Relaxed structures: Cmc21 MoP2(010) on Fm-3m CaS(100)

8 cells of MoP2(010) on 8 of CaS(100), with [20-1] along [011]; the film is strained by +3.0% and −0.4% in the plane and −0.4% along its normal. The learned potential PET-MAD placed the film on the substrate, for up to three pairs of terminations. DFT then relaxed up to 6 Å on each side of the interface, with the rest of the substrate held and the rest of the film rigid, and the same atoms of each slab alone.

The interface (56 Ca, 48 Mo, 96 P and 56 S atoms), relaxed in r2SCAN+rVV10:
256
Lattice="-8.0386 0 0 -4.0193 -16.0772 0 0 0 50.4" pbc="T T F"
S -10.045 -14.069 7.505
S -6.026 -14.069 7.505
S -10.045 -10.05 7.505
S -6.026 -10.05 7.505
S -6.026 -6.031 7.505
S -2.006 -6.031 7.505
S -6.026 -2.012 7.505
S -2.006 -2.012 7.505
Ca -8.035 -12.061 7.586
Ca -4.016 -12.061 7.586
Ca -8.035 -8.041 7.586
Ca -4.016 -8.041 7.586
Ca -8.035 -4.022 7.586
Ca -4.016 -4.022 7.586
Ca -8.035 -0.003 7.586
Ca -4.016 -0.003 7.586
Ca -10.046 -14.068 10.345
Ca -6.027 -14.068 10.345
Ca -10.046 -10.049 10.345
Ca -6.027 -10.049 10.345
Ca -6.027 -6.03 10.345
Ca -2.007 -6.03 10.345
Ca -6.027 -2.01 10.345
Ca -2.007 -2.01 10.345
S -8.038 -12.058 10.379
S -4.019 -12.058 10.379
S -8.038 -8.039 10.379
S -4.019 -8.039 10.379
S -8.038 -4.02 10.379
S -4.019 -4.02 10.379
S -4.019 -0.001 10.379
S 0 -0.001 10.379
S -10.048 -14.067 13.202
S -6.029 -14.067 13.202
Ca -8.039 -12.058 13.202
Ca -4.019 -12.058 13.202
S -10.048 -10.048 13.202
S -6.029 -10.048 13.202
Ca -8.039 -8.039 13.202
Ca -4.019 -8.039 13.202
S -6.029 -6.029 13.202
S -2.01 -6.029 13.202
Ca -8.039 -4.019 13.202
Ca -4.019 -4.019 13.202
S -6.029 -2.01 13.202
S -2.01 -2.01 13.202
Ca -4.019 0 13.202
Ca 0 0 13.202
Ca -10.048 -14.067 16.044
Ca -6.029 -14.067 16.044
S -8.039 -12.058 16.044
S -4.019 -12.058 16.044
Ca -10.048 -10.048 16.044
Ca -6.029 -10.048 16.044
S -8.039 -8.039 16.044
S -4.019 -8.039 16.044
Ca -6.029 -6.029 16.044
Ca -2.01 -6.029 16.044
S -8.039 -4.019 16.044
S -4.019 -4.019 16.044
Ca -6.029 -2.01 16.044
Ca -2.01 -2.01 16.044
S -4.019 0 16.044
S 0 0 16.044
S -10.048 -14.067 18.886
S -6.029 -14.067 18.886
Ca -8.039 -12.058 18.886
Ca -4.019 -12.058 18.886
S -10.048 -10.048 18.886
S -6.029 -10.048 18.886
Ca -8.039 -8.039 18.886
Ca -4.019 -8.039 18.886
S -6.029 -6.029 18.886
S -2.01 -6.029 18.886
Ca -8.039 -4.019 18.886
Ca -4.019 -4.019 18.886
S -6.029 -2.01 18.886
S -2.01 -2.01 18.886
Ca -4.019 0 18.886
Ca 0 0 18.886
Ca -10.051 -14.083 21.622
S -12.036 -16.06 21.733
S -8.074 -12.108 21.717
Ca -6.035 -10.046 21.685
S -8.059 -8.053 21.716
S -4.018 -8.065 21.708
Ca -6.024 -6.057 21.733
Ca -2.024 -6.032 21.713
S -8.024 -4.033 21.718
S -4.033 -4.018 21.716
Ca -6.026 -2.027 21.741
Ca -2.003 -2.05 21.717
S -8.051 -16.062 21.779
Ca -6.026 -14.078 21.761
S -3.996 -12.106 21.787
Ca -10.061 -10.056 21.755
S -6.098 -10.035 24.404
Ca -7.99 -12.029 24.513
Ca -8.101 -8.01 24.549
S -6.007 -6.113 24.541
S -2.059 -6.006 24.47
S -1.944 -2.117 24.51
S -6.023 -1.973 24.537
Ca -0.038 -0.098 24.541
S -6.024 -14.086 24.573
S -10.071 -10.129 24.59
Ca -4.002 -8.076 24.576
Ca -7.99 -4.115 24.563
Ca -4.071 -4.055 24.573
Ca -3.893 -0.146 24.614
Ca -4.132 -11.978 24.652
S -9.983 -14.159 25.213
P -4.679 -15.873 27.37
P -10.264 -13.796 27.368
P -7.698 -11.814 27.382
P -5.19 -9.801 27.384
P -2.651 -7.807 27.381
P -8.222 -5.843 27.36
P -5.645 -3.828 27.359
P -3.211 -1.775 27.419
Mo -6.828 -15.793 28.602
Mo -4.276 -13.741 28.64
Mo -9.852 -11.771 28.644
Mo -7.293 -9.732 28.623
Mo -4.793 -7.734 28.621
Mo -2.283 -5.725 28.626
Mo -7.798 -3.747 28.591
Mo -5.309 -1.695 28.608
P -9.236 -15.233 28.722
P -6.715 -13.216 28.741
P -4.206 -11.225 28.751
P -9.73 -9.22 28.77
P -7.203 -7.191 28.768
P -4.715 -5.206 28.778
P -2.17 -3.194 28.754
P -7.737 -1.174 28.754
P -5.216 -15.242 30.365
P -10.74 -13.226 30.375
P -8.213 -11.208 30.373
P -5.707 -9.194 30.381
P -3.193 -7.192 30.382
P -8.722 -5.184 30.373
P -6.217 -3.174 30.368
P -3.718 -1.166 30.366
Mo -10.836 -15.763 30.571
Mo -8.327 -13.752 30.564
Mo -5.809 -11.733 30.573
Mo -3.303 -9.733 30.584
Mo -8.823 -7.718 30.579
Mo -6.315 -5.713 30.59
Mo -3.801 -3.697 30.576
Mo -1.3 -1.7 30.574
P -8.663 -15.936 31.794
P -6.149 -13.93 31.789
P -3.638 -11.92 31.805
P -9.162 -9.912 31.8
P -6.651 -7.9 31.809
P -4.136 -5.887 31.806
P -1.628 -3.883 31.8
P -7.159 -1.873 31.795
P -11.415 -14.965 32.9
P -8.903 -12.955 32.9
P -6.391 -10.945 32.9
P -3.879 -8.936 32.9
P -9.405 -6.926 32.9
P -6.893 -4.917 32.9
P -4.381 -2.907 32.9
P -1.869 -0.897 32.9
Mo -5.55 -14.755 34.084
Mo -11.076 -12.746 34.084
Mo -8.564 -10.736 34.084
Mo -6.052 -8.726 34.084
Mo -3.54 -6.717 34.084
Mo -9.067 -4.707 34.084
Mo -6.555 -2.697 34.084
Mo -4.043 -0.688 34.084
P -7.952 -14.234 34.365
P -5.44 -12.224 34.365
P -2.928 -10.214 34.365
P -8.454 -8.205 34.365
P -5.942 -6.195 34.365
P -3.43 -4.186 34.365
P -0.918 -2.176 34.365
P -6.445 -0.166 34.365
P -3.932 -14.232 35.889
P -9.459 -12.222 35.889
P -6.947 -10.213 35.889
P -4.435 -8.203 35.889
P -1.923 -6.193 35.889
P -7.449 -4.184 35.889
P -4.937 -2.174 35.889
P -2.425 -0.165 35.889
Mo -9.572 -14.755 36.169
Mo -7.059 -12.745 36.169
Mo -4.548 -10.736 36.169
Mo -10.074 -8.726 36.169
Mo -7.562 -6.716 36.169
Mo -5.05 -4.707 36.169
Mo -2.538 -2.697 36.169
Mo -8.064 -0.688 36.169
P -7.394 -14.963 37.352
P -4.882 -12.953 37.352
P -10.409 -10.944 37.352
P -7.897 -8.934 37.352
P -5.385 -6.924 37.352
P -2.873 -4.915 37.352
P -8.399 -2.905 37.352
P -5.887 -0.895 37.352
P -4.643 -15.95 38.458
P -10.169 -13.94 38.458
P -7.657 -11.93 38.458
P -5.145 -9.921 38.458
P -2.633 -7.911 38.458
P -8.159 -5.901 38.458
P -5.647 -3.892 38.458
P -3.135 -1.882 38.458
Mo -6.81 -15.774 39.646
Mo -4.298 -13.764 39.646
Mo -9.824 -11.754 39.646
Mo -7.312 -9.745 39.646
Mo -4.8 -7.735 39.646
Mo -2.288 -5.725 39.646
Mo -7.815 -3.716 39.646
Mo -5.302 -1.706 39.646
P -9.217 -15.254 39.881
P -6.705 -13.244 39.881
P -4.193 -11.235 39.881
P -9.719 -9.225 39.881
P -7.207 -7.215 39.881
P -4.695 -5.206 39.881
P -2.183 -3.196 39.881
P -7.709 -1.186 39.881
P -5.207 -15.253 41.54
P -10.733 -13.243 41.54
P -8.222 -11.234 41.54
P -5.709 -9.224 41.54
P -3.197 -7.214 41.54
P -8.724 -5.205 41.54
P -6.212 -3.195 41.54
P -3.7 -1.185 41.54
Mo -10.821 -15.787 41.59
Mo -8.309 -13.777 41.59
Mo -5.796 -11.768 41.59
Mo -3.284 -9.758 41.59
Mo -8.811 -7.748 41.59
Mo -6.299 -5.739 41.59
Mo -3.787 -3.729 41.59
Mo -1.275 -1.72 41.59
P -8.72 -15.867 42.91
P -6.207 -13.858 42.91
P -3.695 -11.848 42.91
P -9.222 -9.838 42.91
P -6.71 -7.829 42.91
P -4.198 -5.819 42.91
P -1.686 -3.809 42.91
P -7.212 -1.8 42.91

The strained slab of Cmc21 MoP2(010) alone (48 Mo and 96 P atoms), relaxed in r2SCAN+rVV10:
144
Lattice="-8.0386 0 0 -4.0193 -16.0772 0 0 0 28.8" pbc="T T F"
P -4.688 -15.903 6.632
P -10.215 -13.894 6.632
P -7.702 -11.884 6.632
P -5.19 -9.874 6.632
P -2.678 -7.865 6.632
P -8.205 -5.855 6.632
P -5.693 -3.845 6.632
P -3.181 -1.836 6.632
Mo -6.808 -15.818 7.876
Mo -4.296 -13.808 7.876
Mo -9.823 -11.799 7.876
Mo -7.311 -9.789 7.876
Mo -4.799 -7.779 7.876
Mo -2.287 -5.769 7.876
Mo -7.813 -3.76 7.876
Mo -5.301 -1.75 7.876
P -9.234 -15.268 8.034
P -6.722 -13.259 8.034
P -4.21 -11.249 8.034
P -9.736 -9.24 8.034
P -7.224 -7.23 8.034
P -4.712 -5.22 8.034
P -2.2 -3.211 8.034
P -7.726 -1.201 8.034
P -5.218 -15.262 9.644
P -10.745 -13.252 9.644
P -8.233 -11.243 9.644
P -5.721 -9.233 9.644
P -3.209 -7.223 9.644
P -8.735 -5.214 9.644
P -6.223 -3.204 9.644
P -3.711 -1.195 9.644
Mo -10.845 -15.79 9.854
Mo -8.334 -13.781 9.854
Mo -5.821 -11.771 9.854
Mo -3.309 -9.761 9.854
Mo -8.836 -7.752 9.854
Mo -6.324 -5.742 9.854
Mo -3.812 -3.732 9.854
Mo -1.3 -1.723 9.854
P -8.669 -15.97 11.072
P -6.157 -13.96 11.072
P -3.644 -11.951 11.072
P -9.171 -9.941 11.072
P -6.659 -7.931 11.072
P -4.147 -5.922 11.072
P -1.635 -3.912 11.072
P -7.161 -1.902 11.072
P -11.427 -14.991 12.172
P -8.914 -12.982 12.172
P -6.402 -10.972 12.172
P -3.89 -8.962 12.172
P -9.417 -6.953 12.172
P -6.905 -4.943 12.172
P -4.393 -2.933 12.172
P -1.881 -0.924 12.172
Mo -5.561 -14.782 13.356
Mo -11.088 -12.772 13.356
Mo -8.576 -10.762 13.356
Mo -6.064 -8.753 13.356
Mo -3.552 -6.743 13.356
Mo -9.078 -4.734 13.356
Mo -6.566 -2.724 13.356
Mo -4.054 -0.714 13.356
P -7.964 -14.26 13.637
P -5.452 -12.251 13.637
P -2.939 -10.241 13.637
P -8.466 -8.231 13.637
P -5.954 -6.222 13.637
P -3.442 -4.212 13.637
P -0.93 -2.202 13.637
P -6.456 -0.193 13.637
P -3.944 -14.258 15.161
P -9.47 -12.249 15.161
P -6.958 -10.239 15.161
P -4.446 -8.23 15.161
P -1.934 -6.22 15.161
P -7.461 -4.21 15.161
P -4.949 -2.201 15.161
P -2.437 -0.191 15.161
Mo -9.583 -14.782 15.441
Mo -7.071 -12.772 15.441
Mo -4.559 -10.762 15.441
Mo -10.085 -8.753 15.441
Mo -7.573 -6.743 15.441
Mo -5.061 -4.733 15.441
Mo -2.549 -2.724 15.441
Mo -8.076 -0.714 15.441
P -7.406 -14.989 16.624
P -4.894 -12.98 16.624
P -10.421 -10.97 16.624
P -7.908 -8.96 16.624
P -5.396 -6.951 16.624
P -2.884 -4.941 16.624
P -8.411 -2.931 16.624
P -5.899 -0.922 16.624
P -4.654 -15.976 17.73
P -10.181 -13.967 17.73
P -7.669 -11.957 17.73
P -5.156 -9.947 17.73
P -2.644 -7.938 17.73
P -8.171 -5.928 17.73
P -5.659 -3.918 17.73
P -3.147 -1.909 17.73
Mo -6.821 -15.8 18.918
Mo -4.309 -13.79 18.918
Mo -9.836 -11.781 18.918
Mo -7.323 -9.771 18.918
Mo -4.811 -7.762 18.918
Mo -2.299 -5.752 18.918
Mo -7.826 -3.742 18.918
Mo -5.314 -1.733 18.918
P -9.228 -15.28 19.154
P -6.716 -13.271 19.154
P -4.204 -11.261 19.154
P -9.731 -9.251 19.154
P -7.219 -7.242 19.154
P -4.707 -5.232 19.154
P -2.195 -3.222 19.154
P -7.721 -1.213 19.154
P -5.218 -15.28 20.812
P -10.745 -13.27 20.812
P -8.233 -11.26 20.812
P -5.721 -9.251 20.812
P -3.209 -7.241 20.812
P -8.735 -5.231 20.812
P -6.223 -3.222 20.812
P -3.711 -1.212 20.812
Mo -10.832 -15.814 20.862
Mo -8.32 -13.804 20.862
Mo -5.808 -11.794 20.862
Mo -3.296 -9.785 20.862
Mo -8.822 -7.775 20.862
Mo -6.31 -5.765 20.862
Mo -3.798 -3.756 20.862
Mo -1.286 -1.746 20.862
P -8.731 -15.894 22.182
P -6.219 -13.884 22.182
P -3.707 -11.874 22.182
P -9.233 -9.865 22.182
P -6.721 -7.855 22.182
P -4.209 -5.846 22.182
P -1.697 -3.836 22.182
P -7.224 -1.826 22.182
